Relaxed structures from a DFT study of Au on Mo's site at the 1/2⟨111⟩ edge dislocation in Mo (Im-3m)

They can include metastable forms and reference structures, such as a clean host or a free molecule. Learned potentials proposed many of the starting structures, and made any amorphous part.

The defect in the dipole's cell (AuMo608), relaxed in PBEsol with the first 429 atoms held:
609
Lattice="39.4671 0 0 0.48 30.9928 -2.5555 0 0 7.6665" pbc="T T T"
Mo 0.737 15.525 -1.279
Mo 3.352 15.666 -1.283
Mo 16.553 15.688 -1.271
Mo 5.978 15.79 -1.285
Mo 13.926 15.808 -1.269
Mo 8.623 15.868 -1.281
Mo 11.278 15.875 -1.274
Mo 0.596 20.058 -1.292
Mo 3.249 20.169 -1.292
Mo 16.651 20.191 -1.264
Mo 5.921 20.255 -1.288
Mo 8.605 20.305 -1.281
Mo 11.294 20.31 -1.274
Mo 13.979 20.27 -1.267
Mo 39.84 24.508 -1.276
Mo 3.116 24.606 -1.279
Mo 16.776 24.633 -1.279
Mo 5.853 24.684 -1.278
Mo 8.585 24.732 -1.278
Mo 11.314 24.739 -1.277
Mo 14.043 24.704 -1.277
Mo 36.798 28.696 -1.271
Mo 39.632 28.833 -1.274
Mo 19.711 28.874 -1.284
Mo 2.982 28.958 -1.275
Mo 16.897 29.002 -1.282
Mo 5.782 29.067 -1.276
Mo 8.563 29.141 -1.276
Mo 14.105 29.103 -1.283
Mo 11.332 29.156 -1.281
Mo 7.921 9.15 -0.061
Mo 0.536 0.027 -0.001
Mo 17.433 0.123 -0.001
Mo 3.369 0.162 -0.002
Mo 6.193 0.287 -0.003
Mo 14.602 0.259 -0.001
Mo 8.998 0.365 -0.001
Mo 11.792 0.355 -0.001
Mo 26 4.092 0.002
Mo 28.751 4.053 -0.001
Mo 31.499 4.063 -0.003
Mo 34.255 4.121 -0.004
Mo 23.237 4.174 0.003
Mo 37.024 4.211 -0.005
Mo 0.342 4.321 -0.009
Mo 20.457 4.281 0.006
Mo 3.151 4.448 -0.015
Mo 17.654 4.41 0.012
Mo 6.005 4.602 -0.018
Mo 14.806 4.567 0.015
Mo 11.882 4.737 0
Mo 8.942 4.756 -0.001
Mo 26.061 8.509 -0.007
Mo 28.769 8.474 -0.003
Mo 31.477 8.481 0.001
Mo 34.185 8.527 0.005
Mo 23.36 8.578 -0.009
Mo 36.887 8.604 0.007
Mo 20.668 8.673 -0.008
Mo 39.581 8.703 0.005
Mo 2.783 8.817 0
Mo 17.996 8.785 -0.003
Mo 15.368 8.926 0.015
Mo 5.402 8.957 -0.021
Mo 10.372 9.237 0.008
Mo 36.768 13.08 0.011
Mo 20.845 13.179 -0.012
Mo 39.395 13.207 0.009
Mo 2.541 13.349 0.006
Mo 18.233 13.32 -0.008
Mo 5.145 13.5 0.004
Mo 15.631 13.474 -0.004
Mo 7.76 13.626 0.002
Mo 13.021 13.609 -0.001
Mo 10.391 13.67 0
Mo 39.271 17.75 -0.011
Mo 2.426 17.883 -0.013
Mo 5.066 17.995 -0.012
Mo 15.719 17.981 0.014
Mo 7.724 18.072 -0.007
Mo 10.396 18.096 0.002
Mo 13.065 18.064 0.01
Mo 39.064 22.264 -0.007
Mo 2.286 22.367 -0.008
Mo 15.813 22.448 0.007
Mo 4.986 22.452 -0.007
Mo 7.693 22.509 -0.004
Mo 10.401 22.529 0.001
Mo 13.109 22.507 0.004
Mo 38.8 26.642 0.008
Mo 2.124 26.756 0.004
Mo 4.898 26.854 0.002
Mo 7.657 26.924 0.001
Mo 10.407 26.95 0
Mo 13.156 26.926 -0.003
Mo 15.914 26.857 -0.004
Mo 35.763 30.797 -0.001
Mo 21.696 30.924 -0.001
Mo 38.594 30.931 -0.001
Mo 12.836 9.119 0.058
Mo 4.847 6.682 1.25
Mo 7.726 6.818 1.226
Mo 30.587 1.847 1.276
Mo 25.041 1.926 1.281
Mo 27.819 1.855 1.279
Mo 33.362 1.905 1.274
Mo 22.242 2.038 1.281
Mo 36.157 2.006 1.274
Mo 38.969 2.127 1.272
Mo 19.421 2.17 1.283
Mo 2.33 2.26 1.269
Mo 16.58 2.319 1.285
Mo 5.179 2.408 1.269
Mo 8.033 2.543 1.271
Mo 13.721 2.477 1.281
Mo 10.875 2.571 1.279
Mo 25.12 6.316 1.276
Mo 27.85 6.268 1.276
Mo 30.578 6.262 1.276
Mo 33.309 6.298 1.277
Mo 22.385 6.396 1.278
Mo 36.044 6.367 1.277
Mo 19.643 6.496 1.283
Mo 38.785 6.46 1.275
Mo 2.066 6.567 1.267
Mo 16.886 6.612 1.296
Mo 14.068 6.742 1.31
Mo 11.056 6.852 1.3
Mo 27.882 10.699 1.27
Mo 30.571 10.69 1.277
Mo 33.258 10.725 1.284
Mo 22.534 10.842 1.262
Mo 25.2 10.752 1.264
Mo 35.934 10.801 1.29
Mo 38.594 10.906 1.29
Mo 1.764 11.03 1.288
Mo 19.887 10.957 1.265
Mo 17.268 11.093 1.27
Mo 4.369 11.178 1.281
Mo 14.681 11.264 1.281
Mo 6.945 11.353 1.271
Mo 12.107 11.42 1.286
Mo 9.524 11.462 1.274
Mo 38.463 15.43 1.279
Mo 1.608 15.573 1.275
Mo 17.425 15.642 1.284
Mo 4.225 15.71 1.271
Mo 6.857 15.822 1.271
Mo 14.804 15.772 1.287
Mo 9.509 15.879 1.276
Mo 12.163 15.86 1.284
Mo 1.477 20.097 1.264
Mo 4.138 20.201 1.263
Mo 14.872 20.248 1.29
Mo 6.814 20.276 1.27
Mo 9.502 20.311 1.276
Mo 12.19 20.302 1.284
Mo 1.288 24.542 1.279
Mo 4.029 24.635 1.277
Mo 6.765 24.704 1.276
Mo 9.495 24.739 1.278
Mo 12.223 24.732 1.278
Mo 14.953 24.684 1.278
Mo 37.745 28.743 1.284
Mo 1.106 28.876 1.282
Mo 3.917 28.997 1.28
Mo 17.833 28.961 1.272
Mo 6.712 29.097 1.28
Mo 12.255 29.145 1.275
Mo 15.033 29.074 1.272
Mo 9.486 29.154 1.278
Mo 37.95 4.246 2.55
Mo 1.275 4.361 2.545
Mo 4.096 4.495 2.539
Mo 6.971 4.659 2.537
Mo 26.964 8.493 2.55
Mo 21.564 8.639 2.547
Mo 24.26 8.552 2.547
Mo 6.254 9.014 2.521
Mo 8.748 9.203 2.507
Mo 19.102 13.271 2.546
Mo 0.676 17.796 2.544
Mo 3.303 17.923 2.542
Mo 5.95 18.025 2.544
Mo 0.491 22.3 2.548
Mo 3.185 22.398 2.547
Mo 5.887 22.475 2.549
Mo 1.48 0.072 2.554
Mo 18.378 0.075 2.554
Mo 4.312 0.206 2.554
Mo 15.544 0.216 2.554
Mo 7.13 0.321 2.553
Mo 12.727 0.331 2.556
Mo 9.93 0.373 2.554
Mo 24.16 4.143 2.558
Mo 26.917 4.074 2.557
Mo 29.666 4.051 2.554
Mo 32.417 4.078 2.552
Mo 35.176 4.148 2.552
Mo 21.386 4.243 2.561
Mo 18.592 4.365 2.566
Mo 15.761 4.51 2.57
Mo 12.871 4.684 2.567
Mo 9.923 4.78 2.555
Mo 29.671 8.472 2.554
Mo 32.38 8.492 2.558
Mo 35.087 8.55 2.561
Mo 37.787 8.635 2.562
Mo 1.008 8.739 2.56
Mo 18.882 8.746 2.551
Mo 3.665 8.86 2.552
Mo 16.235 8.876 2.562
Mo 13.665 9.045 2.599
Mo 11.18 9.222 2.593
Mo 35.006 13.008 2.566
Mo 37.646 13.12 2.566
Mo 0.801 13.253 2.564
Mo 3.409 13.399 2.561
Mo 16.498 13.422 2.551
Mo 6.015 13.547 2.559
Mo 13.892 13.569 2.553
Mo 8.635 13.652 2.557
Mo 11.269 13.661 2.556
Mo 16.6 17.945 2.569
Mo 13.952 18.041 2.567
Mo 8.614 18.086 2.55
Mo 11.287 18.092 2.56
Mo 16.712 22.421 2.562
Mo 8.596 22.52 2.553
Mo 11.304 22.526 2.557
Mo 14.012 22.491 2.56
Mo 39.732 26.682 2.562
Mo 3.05 26.791 2.558
Mo 16.837 26.826 2.55
Mo 5.819 26.882 2.557
Mo 8.574 26.938 2.556
Mo 11.323 26.948 2.554
Mo 14.074 26.907 2.552
Mo 36.706 30.841 2.555
Mo 39.539 30.976 2.555
Mo 28.742 1.844 3.833
Mo 25.969 1.896 3.836
Mo 31.511 1.86 3.83
Mo 34.292 1.935 3.829
Mo 23.177 1.997 3.836
Mo 37.092 2.045 3.829
Mo 20.364 2.124 3.837
Mo 0.443 2.17 3.827
Mo 3.277 2.308 3.824
Mo 17.53 2.267 3.84
Mo 14.674 2.425 3.839
Mo 6.132 2.458 3.825
Mo 8.98 2.568 3.826
Mo 11.822 2.555 3.837
Mo 26.031 6.296 3.831
Mo 28.759 6.262 3.831
Mo 31.488 6.269 3.831
Mo 34.22 6.318 3.832
Mo 23.297 6.366 3.832
Mo 36.957 6.397 3.832
Mo 0.233 6.494 3.828
Mo 20.558 6.461 3.835
Mo 2.987 6.605 3.816
Mo 17.809 6.572 3.845
Mo 5.788 6.724 3.801
Mo 8.73 6.847 3.791
Mo 26.093 10.73 3.821
Mo 28.778 10.691 3.827
Mo 31.467 10.697 3.834
Mo 34.152 10.747 3.842
Mo 23.421 10.809 3.817
Mo 36.823 10.834 3.845
Mo 20.767 10.916 3.819
Mo 39.476 10.945 3.845
Mo 18.138 11.045 3.824
Mo 2.636 11.076 3.842
Mo 5.231 11.236 3.833
Mo 15.54 11.203 3.832
Mo 7.805 11.399 3.826
Mo 12.967 11.376 3.841
Mo 10.387 11.468 3.835
Mo 36.719 15.337 3.837
Mo 39.334 15.478 3.833
Mo 2.48 15.62 3.828
Mo 18.296 15.595 3.837
Mo 15.679 15.732 3.841
Mo 5.101 15.752 3.825
Mo 7.739 15.848 3.828
Mo 13.045 15.837 3.841
Mo 10.394 15.881 3.835
Mo 39.184 20.016 3.82
Mo 2.362 20.134 3.819
Mo 5.028 20.23 3.821
Mo 15.762 20.221 3.846
Mo 7.709 20.293 3.827
Mo 10.398 20.313 3.834
Mo 13.085 20.288 3.841
Mo 38.925 24.473 3.838
Mo 2.202 24.575 3.833
Mo 4.942 24.661 3.832
Mo 7.675 24.72 3.832
Mo 10.405 24.741 3.833
Mo 13.133 24.72 3.833
Mo 15.864 24.66 3.832
Mo 38.689 28.789 3.839
Mo 2.045 28.918 3.836
Mo 18.771 28.919 3.827
Mo 4.851 29.034 3.835
Mo 15.964 29.04 3.828
Mo 7.638 29.122 3.835
Mo 13.179 29.128 3.829
Mo 10.409 29.159 3.832
Mo 15.018 6.695 3.86
Mo 12.106 6.833 3.881
Mo 19.324 0.027 5.11
Mo 2.425 0.117 5.11
Mo 5.254 0.248 5.109
Mo 16.488 0.17 5.109
Mo 8.065 0.348 5.109
Mo 13.663 0.298 5.111
Mo 10.86 0.369 5.109
Mo 25.081 4.116 5.113
Mo 27.834 4.061 5.111
Mo 30.582 4.054 5.108
Mo 33.335 4.097 5.107
Mo 22.313 4.207 5.115
Mo 36.099 4.179 5.106
Mo 19.526 4.322 5.119
Mo 38.878 4.283 5.103
Mo 2.211 4.403 5.099
Mo 5.047 4.546 5.093
Mo 16.71 4.458 5.126
Mo 13.843 4.626 5.127
Mo 7.948 4.712 5.099
Mo 10.895 4.772 5.108
Mo 25.16 8.528 5.103
Mo 27.866 8.482 5.106
Mo 30.574 8.474 5.11
Mo 33.283 8.508 5.114
Mo 22.462 8.607 5.102
Mo 35.988 8.576 5.117
Mo 19.774 8.708 5.104
Mo 38.685 8.668 5.117
Mo 1.898 8.776 5.114
Mo 17.114 8.829 5.112
Mo 4.54 8.907 5.101
Mo 14.512 8.981 5.139
Mo 7.095 9.082 5.061
Mo 9.574 9.234 5.087
Mo 35.888 13.042 5.121
Mo 19.972 13.224 5.099
Mo 38.521 13.163 5.121
Mo 1.672 13.3 5.119
Mo 4.277 13.45 5.115
Mo 17.365 13.37 5.104
Mo 14.762 13.523 5.107
Mo 6.886 13.59 5.114
Mo 12.146 13.64 5.111
Mo 9.513 13.667 5.112
Mo 38.4 17.703 5.101
Mo 1.55 17.84 5.099
Mo 17.478 17.906 5.124
Mo 4.184 17.96 5.098
Mo 14.837 18.013 5.123
Mo 6.836 18.051 5.101
Mo 9.504 18.094 5.109
Mo 12.177 18.081 5.118
Mo 1.388 22.334 5.103
Mo 4.085 22.426 5.103
Mo 6.79 22.494 5.105
Mo 9.499 22.527 5.11
Mo 12.207 22.519 5.113
Mo 14.913 22.471 5.117
Mo 37.864 26.6 5.121
Mo 1.196 26.72 5.116
Mo 3.974 26.824 5.113
Mo 17.761 26.792 5.105
Mo 6.739 26.905 5.112
Mo 9.491 26.947 5.111
Mo 12.239 26.94 5.108
Mo 14.993 26.884 5.107
Mo 34.821 30.755 5.111
Mo 37.65 30.886 5.111
Mo 20.75 30.972 5.11
Mo 12.011 9.179 5.168
Mo 6.746 6.771 6.35
Mo 29.665 1.842 6.388
Mo 26.895 1.872 6.391
Mo 32.435 1.88 6.385
Mo 24.11 1.959 6.391
Mo 35.223 1.969 6.385
Mo 21.304 2.08 6.392
Mo 38.03 2.085 6.383
Mo 1.385 2.214 6.382
Mo 18.477 2.218 6.394
Mo 4.227 2.357 6.38
Mo 15.628 2.372 6.396
Mo 7.084 2.505 6.384
Mo 12.77 2.521 6.391
Mo 9.927 2.575 6.386
Mo 24.209 6.34 6.387
Mo 26.94 6.28 6.386
Mo 29.668 6.26 6.387
Mo 32.398 6.281 6.387
Mo 35.132 6.341 6.387
Mo 21.472 6.427 6.389
Mo 37.871 6.428 6.387
Mo 1.149 6.53 6.381
Mo 18.727 6.533 6.397
Mo 3.913 6.644 6.367
Mo 15.956 6.653 6.412
Mo 13.098 6.794 6.433
Mo 9.837 6.851 6.375
Mo 26.987 10.712 6.378
Mo 29.674 10.688 6.385
Mo 32.363 10.709 6.392
Mo 24.31 10.779 6.374
Mo 35.044 10.772 6.399
Mo 21.649 10.878 6.373
Mo 37.71 10.868 6.401
Mo 0.888 10.987 6.401
Mo 19.011 11 6.377
Mo 3.505 11.125 6.396
Mo 16.403 11.146 6.383
Mo 6.089 11.297 6.385
Mo 13.826 11.325 6.396
Mo 8.665 11.438 6.381
Mo 11.248 11.452 6.396
Mo 37.592 15.383 6.391
Mo 19.163 15.544 -1.278
Mo 27.08 19.596 -1.279
Mo 29.659 19.553 -1.277
Mo 32.254 19.615 -1.255
Mo 24.501 19.768 -1.297
Mo 34.83 19.777 -1.275
Mo 21.917 19.943 -1.279
Mo 37.433 19.927 -1.287
Mo 19.295 20.08 -1.269
Mo 25.072 24.281 -1.327
Mo 22.266 24.428 -1.302
Mo 37.091 24.397 -1.263
Mo 19.513 24.543 -1.286
Mo 28.261 28.44 -1.278
Mo 31.106 28.444 -1.269
Mo 25.415 28.555 -1.286
Mo 33.955 28.557 -1.269
Mo 22.557 28.724 -1.286
Mo 28.155 24.192 -1.234
Mo 31.367 24.163 -1.209
Mo 34.3 24.283 -1.243
Mo 26.371 21.917 -0.148
Mo 28.786 12.909 -0.007
Mo 31.459 12.919 0.004
Mo 23.471 13.05 -0.018
Mo 26.121 12.957 -0.014
Mo 34.121 12.979 0.009
Mo 28.802 17.343 -0.004
Mo 26.17 17.414 -0.007
Mo 31.425 17.365 0.001
Mo 34.05 17.463 0
Mo 23.565 17.564 -0.006
Mo 36.657 17.608 -0.006
Mo 20.961 17.719 0.002
Mo 18.349 17.86 0.01
Mo 28.854 21.822 -0.005
Mo 33.799 22.001 0.037
Mo 23.815 22.11 -0.026
Mo 36.403 22.143 0.007
Mo 21.177 22.253 -0.005
Mo 18.504 22.362 0.005
Mo 27.243 26.291 -0.002
Mo 30.193 26.251 0.017
Mo 33.128 26.363 0.021
Mo 24.338 26.467 -0.022
Mo 35.99 26.512 0.018
Mo 21.491 26.633 -0.018
Mo 18.689 26.758 -0.008
Mo 30.144 30.631 0.001
Mo 27.349 30.663 0.001
Mo 32.947 30.688 0.003
Mo 24.536 30.775 -0.002
Mo 31.291 21.815 0.111
Mo 26.048 24.231 1.228
Mo 23.201 24.386 1.244
Mo 27.908 15.14 1.269
Mo 30.565 15.123 1.277
Mo 25.265 15.216 1.265
Mo 33.213 15.187 1.285
Mo 22.644 15.349 1.268
Mo 35.844 15.296 1.283
Mo 20.033 15.494 1.274
Mo 27.947 19.565 1.261
Mo 30.525 19.565 1.296
Mo 25.366 19.711 1.254
Mo 33.11 19.662 1.294
Mo 35.691 19.831 1.275
Mo 22.787 19.894 1.271
Mo 20.174 20.038 1.283
Mo 38.305 19.973 1.266
Mo 17.536 20.157 1.29
Mo 29.234 24.167 1.306
Mo 32.393 24.207 1.328
Mo 35.241 24.321 1.308
Mo 38.01 24.434 1.287
Mo 20.43 24.505 1.264
Mo 17.689 24.606 1.274
Mo 29.209 28.429 1.284
Mo 26.366 28.509 1.274
Mo 32.056 28.478 1.286
Mo 34.906 28.603 1.286
Mo 23.511 28.666 1.269
Mo 20.659 28.826 1.27
Mo 27.162 21.839 2.395
Mo 27.009 12.934 2.544
Mo 24.352 13.015 2.538
Mo 21.718 13.132 2.54
Mo 27.045 17.383 2.547
Mo 37.527 17.656 2.548
Mo 24.675 22.054 2.497
Mo 22.06 22.21 2.544
Mo 25.309 26.399 2.537
Mo 22.432 26.585 2.534
Mo 19.621 26.719 2.544
Mo 29.678 12.906 2.552
Mo 32.35 12.931 2.562
Mo 29.68 17.326 2.551
Mo 32.303 17.392 2.557
Mo 24.44 17.521 2.552
Mo 34.921 17.509 2.555
Mo 21.83 17.665 2.552
Mo 19.222 17.816 2.563
Mo 32.104 21.885 2.631
Mo 34.654 22.052 2.578
Mo 37.285 22.184 2.554
Mo 19.398 22.328 2.556
Mo 28.23 26.236 2.568
Mo 31.186 26.276 2.569
Mo 34.092 26.418 2.578
Mo 36.931 26.558 2.569
Mo 28.283 30.641 2.558
Mo 31.078 30.642 2.559
Mo 25.478 30.731 2.553
Mo 33.886 30.723 2.558
Mo 22.649 30.87 2.553
Mo 29.624 21.774 2.655
Mo 28.793 15.128 3.828
Mo 31.448 15.14 3.837
Mo 26.144 15.186 3.82
Mo 34.092 15.218 3.84
Mo 23.514 15.302 3.82
Mo 20.902 15.445 3.827
Mo 28.82 19.517 3.818
Mo 26.24 19.677 3.825
Mo 33.968 19.722 3.841
Mo 23.643 19.826 3.815
Mo 36.563 19.88 3.826
Mo 21.048 19.992 3.835
Mo 18.416 20.119 3.843
Mo 27.035 24.144 3.784
Mo 24.127 24.349 3.786
Mo 21.348 24.468 3.815
Mo 18.6 24.576 3.827
Mo 30.156 28.426 3.842
Mo 27.315 28.464 3.832
Mo 33.006 28.513 3.842
Mo 24.463 28.61 3.827
Mo 35.857 28.652 3.842
Mo 21.607 28.776 3.825
Mo 31.392 19.585 3.857
Mo 30.414 24.166 3.852
Mo 33.361 24.249 3.876
Mo 36.172 24.36 3.853
Au 27.986 21.863 5.016
Mo 25.411 21.994 5.021
Mo 27.897 12.92 5.102
Mo 30.569 12.909 5.111
Mo 25.236 12.984 5.095
Mo 33.236 12.954 5.119
Mo 22.594 13.091 5.094
Mo 30.557 17.339 5.114
Mo 27.922 17.351 5.107
Mo 33.179 17.424 5.112
Mo 25.301 17.464 5.1
Mo 22.697 17.614 5.106
Mo 35.79 17.559 5.108
Mo 20.093 17.769 5.116
Mo 35.531 22.1 5.122
Mo 22.908 22.159 5.093
Mo 38.172 22.223 5.108
Mo 20.284 22.291 5.111
Mo 17.61 22.393 5.115
Mo 29.214 26.221 5.119
Mo 26.273 26.324 5.092
Mo 32.161 26.315 5.14
Mo 23.385 26.529 5.091
Mo 35.043 26.466 5.13
Mo 20.553 26.677 5.097
Mo 29.213 30.632 5.113
Mo 26.415 30.693 5.11
Mo 32.011 30.659 5.114
Mo 23.594 30.821 5.109
Mo 30.55 21.773 5.207
Mo 32.975 21.94 5.166
Mo 29.679 15.122 6.388
Mo 27.027 15.16 6.377
Mo 32.332 15.16 6.394
Mo 24.39 15.26 6.376
Mo 34.969 15.256 6.395
Mo 21.772 15.396 6.381
